Relaxed structures: Al0.4375Ga0.5625As/Hg0.4375Zn0.5625S0.5625Se0.4375 on In0.6875Al0.3125P(110)

Each layer is strained to the substrate's lattice, and an alloy is one quasirandom cell.

Bulk Hg0.4375Zn0.5625S0.5625Se0.4375, strained in its (110) plane (7 Hg, 9 S, 7 Se and 9 Zn atoms), relaxed in r2SCAN+rVV10:
32
Lattice="8.136 0 0 0 11.506 0 0 0 8.0486" pbc="T T T"
Zn 8.094 0.076 0.947
S 2.075 4.184 0.871
Hg 8.126 5.648 0.858
Se 6.2 10.017 0.852
Hg 4.137 0.183 0.965
Se 6.053 4.03 1.017
Hg 4.075 5.786 0.964
Se 1.955 10.174 1.002
Se 8.01 1.374 3.041
Hg 2.025 2.928 3.101
Se 0.03 6.989 3.133
Hg 6.076 8.616 3.082
S 4.168 1.486 3.176
Zn 6.05 2.852 3.189
S 4.057 7.027 3.179
Hg 2.084 8.653 3.162
Zn 0.046 0.015 5.077
Zn 4.029 0.135 5.074
S 6.089 4.299 5.058
Zn 8.105 5.588 5.124
Zn 4.1 5.663 5.08
S 2.069 10.357 5.063
S 2.05 4.432 5.197
Se 6.074 10.225 5.166
S 4.052 1.611 6.881
Zn 6.046 2.846 6.917
S 4.189 7.184 6.88
S 8.007 7.163 6.857
Zn 6.103 8.538 6.932
Hg 2.024 8.569 6.939
Se 0.017 1.526 7.006
Zn 2.096 2.911 6.986

A superlattice of the two layers (14 Al, 32 As, 18 Ga, 14 Hg, 18 S, 14 Se and 18 Zn atoms), relaxed in r2SCAN:
128
Lattice="8.136 0 0 0 11.506 0 0 0 31.9663" pbc="T T T"
Al 4.117 0.109 0.916
As 2.033 4.416 0.937
As 6.111 4.365 0.927
Al 8.12 5.796 0.916
As 6.093 10.131 0.915
Al 8.087 0.069 0.961
Ga 4.093 5.763 0.973
As 2.043 10.291 1.086
As 4.075 1.573 2.895
As 8.132 1.568 2.915
Al 2.036 2.991 2.92
Ga 6.104 2.99 2.945
As 4.075 7.323 2.89
As 8.133 7.321 2.864
Al 6.104 8.75 2.927
Al 2.036 8.732 2.964
Ga 0 0.115 4.904
Ga 4.07 0.113 4.881
As 2.034 4.443 4.904
As 6.105 4.453 4.916
Ga 0.003 5.872 4.867
Ga 4.068 5.865 4.885
As 2.036 10.194 4.936
As 6.103 10.197 4.91
As 0.001 1.573 6.889
As 4.068 1.574 6.864
Ga 2.035 2.997 6.889
Ga 6.101 2.993 6.893
As 0.003 7.326 6.859
As 4.065 7.326 6.871
Al 2.032 8.749 6.909
Ga 6.102 8.743 6.886
Al 4.07 0.12 8.844
Ga 4.07 5.865 8.849
Al 8.134 5.865 8.832
Al 8.132 0.119 8.871
As 6.103 4.448 8.882
As 2.031 4.452 8.877
As 2.035 10.212 8.885
As 6.099 10.208 8.87
As 4.064 1.588 10.816
As 8.135 1.59 10.847
As 4.067 7.321 10.836
As 8.133 7.336 10.796
Al 6.098 8.742 10.842
Al 2.033 3.004 10.867
Ga 6.098 3.005 10.883
Al 2.034 8.742 10.856
Ga 0.003 0.144 12.835
Ga 4.059 0.114 12.78
Ga 0 5.883 12.773
Ga 4.062 5.868 12.826
As 2.025 10.216 12.83
As 6.104 10.229 12.81
As 2.019 4.459 12.861
As 6.111 4.464 12.884
As 4.054 1.623 14.687
As 0.008 7.375 14.699
As 4.05 7.397 14.741
Ga 6.106 8.727 14.741
Ga 1.99 2.941 14.807
Ga 6.136 2.898 14.798
Al 2.019 8.779 14.814
As 0.004 1.49 14.871
Hg -0.001 5.732 16.621
Hg 4.07 5.833 16.729
Zn 8.106 0.014 16.811
Hg 4.114 0.247 16.801
S 2.057 4.124 16.79
Se 6.172 9.982 16.838
Se 1.963 10.036 16.866
Se 6.071 4.033 16.978
Se 8.016 1.243 18.956
Hg 2.028 2.799 19.003
Hg 6.079 8.41 19.013
S 4.168 1.356 19.125
Zn 6.053 2.723 19.097
Se 0.032 6.814 19.078
S 4.055 6.85 19.113
Hg 2.08 8.461 19.061
S 2.069 10.2 20.936
S 6.092 4.148 20.993
Zn 4.103 5.514 21.02
Zn 0.045 11.372 20.979
Zn 4.03 11.487 21
S 2.051 4.282 21.122
Zn 8.105 5.44 21.079
Se 6.076 10.068 21.075
S 4.047 1.449 22.825
Zn 6.046 2.684 22.837
S 4.187 7.037 22.822
S 8.012 7.014 22.816
Hg 2.025 8.443 22.844
Se 0.022 1.368 22.925
Zn 2.096 2.769 22.909
Zn 6.104 8.387 22.857
S 2.078 4.05 24.84
Se 6.194 9.872 24.822
Hg 8.124 5.509 24.878
Zn 8.094 11.423 24.912
Hg 4.131 0.038 24.972
Se 6.049 3.886 24.984
Hg 4.08 5.658 24.97
Se 1.953 10.022 24.977
Se 8.001 1.224 27.007
Hg 2.017 2.777 27.045
Zn 6.048 2.714 27.145
Hg 6.085 8.491 27.058
S 4.17 1.341 27.197
Se 0.029 6.852 27.162
S 4.059 6.909 27.18
Hg 2.075 8.525 27.159
S 6.079 4.166 29.002
Zn 0.043 11.362 29.026
S 2.065 4.28 29.138
Zn 8.109 5.442 29.14
Zn 4.102 5.544 29.069
S 2.07 10.211 29.06
Zn 4.037 11.48 29.074
Se 6.08 10.057 29.169
Se 0.009 1.463 30.932
S 4.187 7.019 30.933
S 8.025 7.02 30.937
S 4.067 1.44 30.977
Zn 2.118 2.889 31.026
Zn 6.028 2.877 30.974
Zn 6.087 8.475 31.068
Hg 2.065 8.589 31.163
